Relaxed structures: Pm-3n Nb3Au(111) on Fm-3m Pt(111)

1 cell of Nb3Au(111) on 7 of Pt(111), with [01-1] along [2-31]; the film is strained by +0.1% and +0.1% in the plane and +0.0% along its normal. The learned potential PET-MAD placed the film on the substrate, for up to three pairs of terminations. DFT then relaxed up to 6 Å on each side of the interface, with the rest of the substrate held and the rest of the film rigid, and the same atoms of each slab alone.

The interface (8 Au, 24 Nb and 42 Pt atoms), relaxed in r2SCAN+rVV10:
74
Lattice="-1.3914 7.2298 0 -5.5655 -4.8199 0 0 0 38.4" pbc="T T F"
Pt -5.564 -1.602 7.002
Pt -2.781 -1.602 7.002
Pt -4.172 0.808 7.002
Pt -1.389 0.808 7.002
Pt -5.564 3.218 7.002
Pt -2.781 3.218 7.002
Pt -1.39 5.628 7.002
Pt -5.565 -3.213 9.294
Pt -4.173 -0.803 9.294
Pt -1.391 -0.803 9.294
Pt -5.565 1.607 9.294
Pt -2.782 1.607 9.294
Pt -4.173 4.017 9.294
Pt -1.39 4.017 9.294
Pt -4.174 -2.41 11.545
Pt -5.566 0 11.545
Pt -2.783 0 11.545
Pt 0 0 11.545
Pt -4.174 2.41 11.545
Pt -1.391 2.41 11.545
Pt -2.783 4.82 11.545
Pt -5.538 -1.566 13.77
Pt -2.817 -1.637 13.801
Pt -1.413 0.808 13.781
Pt -5.512 3.178 13.796
Pt -2.787 3.184 13.809
Pt -1.362 5.668 13.767
Pt -4.151 0.784 13.946
Pt -5.491 -3.192 15.899
Pt -1.408 4.101 15.929
Pt -1.485 -0.842 15.958
Pt -4.154 3.989 16.208
Pt -5.462 1.612 16.294
Pt -2.736 1.582 16.329
Pt -4.175 -0.818 16.395
Pt -0.393 0.145 18.029
Pt -6.135 -1.789 18.075
Pt -2.59 4.792 18.413
Pt -3.657 -1.091 19.145
Pt -5.187 1.602 19.057
Pt -2.502 1.56 19.061
Pt -5.132 -3.203 20.096
Nb -6.158 -0.508 20.292
Nb -3.812 3.553 20.265
Nb -1.415 -0.563 20.351
Au -3.802 0.775 21.38
Nb -1.398 2.248 21.918
Nb -3.731 -2.004 21.998
Nb -6.229 2.157 21.965
Au -2.4 4.812 22.578
Nb -5.235 -0.467 23.447
Nb -1.982 0.202 23.439
Nb -4.16 2.656 23.434
Au -5.189 -3.217 24.173
Nb -2.722 -1.816 24.91
Nb -6.588 1.185 24.9
Nb -2.064 3.021 24.897
Au -3.796 0.799 25.68
Nb -5.54 -1.365 26.384
Nb -1.05 0.367 26.387
Nb -4.797 3.392 26.384
Au -2.404 4.813 27.183
Nb -3.431 -0.991 27.967
Nb -5.531 1.379 27.964
Nb -2.429 2.008 27.967
Au -5.185 -3.215 28.464
Nb -6.206 -0.744 29.396
Nb -1.257 -0.512 29.396
Nb -3.931 3.652 29.395
Au -3.797 0.796 30.224
Nb -3.991 -1.956 30.729
Nb -1.323 2.017 30.727
Nb -6.092 2.333 30.728
Au -2.412 4.813 31.406

The strained slab of Pm-3n Nb3Au(111) alone (8 Au and 24 Nb atoms), relaxed in r2SCAN+rVV10:
32
Lattice="-1.3914 7.2298 0 -5.5655 -4.8199 0 0 0 24" pbc="T T F"
Nb -1.582 -0.831 6.602
Nb -6.326 -0.333 6.606
Nb -3.521 3.529 6.606
Au -3.812 0.789 7.018
Nb -3.749 -2.08 7.848
Nb -6.327 2.171 7.855
Nb -1.356 2.275 7.851
Au -2.419 4.805 8.851
Nb -5.181 -0.407 9.304
Nb -2.089 0.2 9.3
Nb -4.16 2.572 9.298
Au -5.2 -3.226 10.13
Nb -2.813 -1.791 10.899
Nb -6.541 1.22 10.897
Nb -2.072 2.943 10.9
Au -3.81 0.792 11.64
Nb -5.554 -1.372 12.344
Nb -1.064 0.36 12.347
Nb -4.811 3.385 12.343
Au -2.418 4.806 13.142
Nb -3.445 -0.998 13.926
Nb -5.545 1.372 13.923
Nb -2.444 2.001 13.927
Au -5.199 -3.222 14.424
Nb -6.22 -0.751 15.356
Nb -1.271 -0.519 15.355
Nb -3.946 3.645 15.354
Au -3.812 0.789 16.184
Nb -4.005 -1.963 16.689
Nb -1.337 2.009 16.686
Nb -6.106 2.326 16.688
Au -2.426 4.806 17.366

The interface (8 Au, 24 Nb and 42 Pt atoms), relaxed in r2SCAN+rVV10:
74
Lattice="-1.3914 7.2298 0 -5.5655 -4.8199 0 0 0 38.4" pbc="T T F"
Pt -5.564 -1.602 7.276
Pt -2.781 -1.602 7.276
Pt -4.172 0.808 7.276
Pt -1.389 0.808 7.276
Pt -5.564 3.218 7.276
Pt -2.781 3.218 7.276
Pt -1.39 5.628 7.276
Pt -5.565 -3.213 9.567
Pt -4.173 -0.803 9.567
Pt -1.391 -0.803 9.567
Pt -5.565 1.607 9.567
Pt -2.782 1.607 9.567
Pt -4.173 4.017 9.567
Pt -1.39 4.017 9.567
Pt -4.174 -2.41 11.819
Pt -5.566 0 11.819
Pt -2.783 0 11.819
Pt 0 0 11.819
Pt -4.174 2.41 11.819
Pt -1.391 2.41 11.819
Pt -2.783 4.82 11.819
Pt -5.564 -1.607 14.052
Pt -2.768 -1.606 14.078
Pt -4.181 0.807 14.069
Pt -1.397 0.792 14.075
Pt -5.556 3.218 14.068
Pt -2.781 3.205 14.068
Pt -1.398 5.636 14.076
Pt -5.569 -3.234 16.312
Pt -4.15 -0.804 16.312
Pt -5.571 1.641 16.35
Pt -2.802 1.577 16.349
Pt -4.132 4.004 16.348
Pt -1.397 4.032 16.311
Pt -1.387 -0.803 16.444
Pt -4.122 -2.436 18.519
Pt -5.562 0.055 18.52
Pt -1.433 2.383 18.518
Pt -4.169 2.411 18.782
Pt -2.788 -0.045 18.855
Pt -0.031 0.029 18.853
Pt -2.735 4.832 18.854
Au -5.561 -1.608 20.589
Nb -5.611 1.362 20.854
Nb -2.54 1.681 20.855
Nb -4.353 4.187 20.855
Au -1.382 -0.803 21.56
Nb -5.154 -3.495 22.437
Nb -4.128 -0.313 22.439
Nb -1.832 3.807 22.438
Au -4.168 2.411 23.159
Nb -2.771 -1.992 23.836
Nb -6.617 0.997 23.839
Nb -1.72 0.995 23.836
Au -5.558 -1.608 24.619
Nb -3.8 0.604 25.376
Nb -5.913 2.994 25.379
Nb -2.788 3.626 25.378
Au -1.384 -0.806 26.136
Nb -3.765 -2.222 26.834
Nb -5.921 0.252 26.839
Nb -1.42 1.966 26.836
Au -4.165 2.409 27.629
Nb -5.553 -4.459 28.435
Nb -3.095 -0.182 28.433
Nb -2.46 4.634 28.435
Au -5.556 -1.614 28.879
Nb -5.472 1.11 29.906
Nb -2.398 1.927 29.907
Nb -4.635 4.187 29.905
Au -1.383 -0.802 30.724
Nb -5.428 -3.305 31.129
Nb -4.153 -0.638 31.129
Nb -1.538 3.947 31.125

The strained slab of Pm-3n Nb3Au(111) alone (8 Au and 24 Nb atoms), relaxed in r2SCAN+rVV10:
32
Lattice="-1.3914 7.2298 0 -5.5655 -4.8199 0 0 0 24" pbc="T T F"
Au -5.566 -1.605 6.593
Nb -5.585 1.445 7.293
Nb -2.62 1.673 7.3
Nb -4.303 4.13 7.296
Au -1.387 -0.797 7.782
Nb -5.128 -3.457 8.61
Nb -4.177 -0.299 8.609
Nb -1.818 3.767 8.612
Au -4.172 2.414 9.529
Nb -2.767 -1.987 10.046
Nb -6.628 1.008 10.05
Nb -1.727 0.99 10.052
Au -5.562 -1.603 10.861
Nb -3.809 0.574 11.626
Nb -5.942 3.019 11.631
Nb -2.76 3.644 11.633
Au -1.389 -0.802 12.373
Nb -3.77 -2.219 13.071
Nb -5.926 0.256 13.076
Nb -1.425 1.969 13.074
Au -4.169 2.413 13.866
Nb -5.558 -4.456 14.672
Nb -3.1 -0.178 14.67
Nb -2.465 4.637 14.672
Au -5.561 -1.611 15.116
Nb -5.477 1.113 16.143
Nb -2.403 1.93 16.145
Nb -4.639 4.19 16.142
Au -1.388 -0.799 16.961
Nb -5.433 -3.302 17.366
Nb -4.158 -0.635 17.366
Nb -1.543 3.95 17.362
